Relaxed structures: R-3m PdCoO2(01-15) on Fm-3m Rh(111)

1 cell of PdCoO2(01-15) on 3 of Rh(111), with [2-1-10] along [10-1]; the film is strained by −2.9% and −4.8% in the plane and +3.7% along its normal. The learned potential PET-MAD placed the film on the substrate, for up to three pairs of terminations. DFT then relaxed up to 6 Å on each side of the interface, with the rest of the substrate held and the rest of the film rigid, and the same atoms of each slab alone.

The interface (6 Co, 12 O, 6 Pd and 18 Rh atoms), relaxed in r2SCAN+rVV10:
42
Lattice="2.6831 0 0 -1.3416 6.971 0 0 0 38.4" pbc="T T F"
Rh 1.344 0.774 7.062
Rh 0.002 3.098 7.062
Rh 1.344 5.421 7.062
Rh 0.001 1.547 9.201
Rh 1.342 3.87 9.201
Rh 0.001 6.194 9.201
Rh 0.006 0.005 11.364
Rh 1.348 2.328 11.364
Rh 0.006 4.652 11.364
Rh 1.351 5.39 13.515
Rh 1.346 0.774 13.551
Rh 0.008 3.098 13.591
Rh -0.002 1.551 15.716
Rh 0.009 6.159 15.655
Rh 1.351 3.916 15.863
Rh 1.35 6.851 17.742
Rh 1.347 2.294 17.882
Rh -0.002 4.671 18.31
Pd 0.01 1.115 19.849
O 0.004 5.187 20.367
Co 1.346 3.983 20.7
O 0.004 2.743 21.022
Pd 0.004 6.725 21.739
O 1.346 3.934 22.651
Co 0.004 2.659 22.854
O 1.346 1.357 23.017
Pd 1.346 5.467 23.879
O 0.005 2.575 24.754
Co 1.346 1.306 24.923
O 0.004 0.04 25.114
Pd 0.005 4.133 25.974
O 1.347 1.251 26.822
Co 1.345 6.951 27.019
O 0.004 5.687 27.197
Pd 1.345 2.802 28.043
O 1.345 6.895 28.92
Co 0.002 5.626 29.115
O 1.345 4.367 29.261
Pd 0.001 1.532 30.102
O 0 5.514 30.991
Co 1.341 4.237 31.089
O 0.001 3.036 31.356

The strained slab of R-3m PdCoO2(01-15) alone (6 Co, 12 O and 6 Pd atoms), relaxed in r2SCAN+rVV10:
24
Lattice="2.6831 0 0 -1.3416 6.971 0 0 0 25.6" pbc="T T F"
Pd 0.004 0.991 7.033
O 0.008 5.221 7.714
Co 1.349 4.023 7.968
O 0.008 2.72 8.093
Pd 0.007 6.703 9.01
O 1.348 3.872 9.831
Co 0.007 2.605 10.007
O 1.348 1.332 10.205
Pd 1.35 5.421 11.064
O 0.008 2.542 11.913
Co 1.349 1.273 12.1
O 0.008 0.002 12.289
Pd 0.009 4.094 13.15
O 1.35 1.212 13.999
Co 1.348 6.912 14.195
O 0.008 5.648 14.373
Pd 1.349 2.763 15.219
O 1.349 6.856 16.096
Co 0.005 5.587 16.291
O 1.349 4.328 16.437
Pd 0.005 1.493 17.278
O 0.004 5.475 18.167
Co 1.344 4.198 18.265
O 0.004 2.997 18.533

The interface (6 Co, 12 O, 6 Pd and 18 Rh atoms), relaxed in r2SCAN+rVV10:
42
Lattice="2.6831 0 0 -1.3416 6.971 0 0 0 38.4" pbc="T T F"
Rh 1.344 0.774 7.1
Rh 0.002 3.098 7.1
Rh 1.344 5.421 7.1
Rh 0.001 1.547 9.239
Rh 1.342 3.87 9.239
Rh 0.001 6.194 9.239
Rh 0.006 0.005 11.402
Rh 1.348 2.328 11.402
Rh 0.006 4.652 11.402
Rh 1.347 0.762 13.539
Rh 0.003 3.11 13.608
Rh 1.347 5.442 13.64
Rh -0.007 1.473 15.671
Rh 1.347 3.9 15.769
Rh -0.005 6.175 15.973
Rh 1.339 2.245 17.707
Rh 0 4.565 18.047
Rh 0.012 0.014 18.206
O 0.001 3.62 19.862
Co 1.344 2.347 20.039
O 0.004 1.038 20.164
Pd 0.002 5.139 21.095
O 1.344 2.263 21.966
Co 0.003 0.998 22.102
O 0.002 6.706 22.303
Pd 1.344 3.817 23.175
O 0.002 0.951 24.01
Co 0.002 6.654 24.197
O 1.343 5.383 24.39
Pd 0.003 2.5 25.245
O 0.003 6.59 26.099
Co 1.342 5.318 26.29
O 0.002 4.047 26.486
Pd 1.343 1.178 27.315
O 1.342 5.26 28.181
Co -0.001 3.99 28.39
O 1.342 2.719 28.573
Pd 1.34 6.875 29.352
O -0.002 3.871 30.303
Co 1.339 2.563 30.437
O -0.002 1.36 30.694
Pd 0 5.615 31.325

The strained slab of R-3m PdCoO2(01-15) alone (6 Co, 12 O and 6 Pd atoms), relaxed in r2SCAN+rVV10:
24
Lattice="2.6831 0 0 -1.3416 6.971 0 0 0 25.6" pbc="T T F"
O 0.006 3.59 7.077
Co 1.349 2.386 7.324
O 0.007 1.098 7.439
Pd 0.007 5.116 8.301
O 1.348 2.28 9.159
Co 0.006 1.016 9.311
O 0.006 6.715 9.508
Pd 1.349 3.836 10.366
O 0.007 0.951 11.23
Co 0.007 6.659 11.401
O 1.349 5.384 11.594
Pd 0.008 2.501 12.452
O 0.008 6.591 13.306
Co 1.347 5.319 13.496
O 0.007 4.049 13.693
Pd 1.349 1.179 14.521
O 1.347 5.261 15.388
Co 0.004 3.991 15.597
O 1.347 2.72 15.779
Pd 1.345 6.876 16.559
O 0.004 3.872 17.51
Co 1.344 2.565 17.644
O 0.003 1.361 17.901
Pd 0.005 5.616 18.532
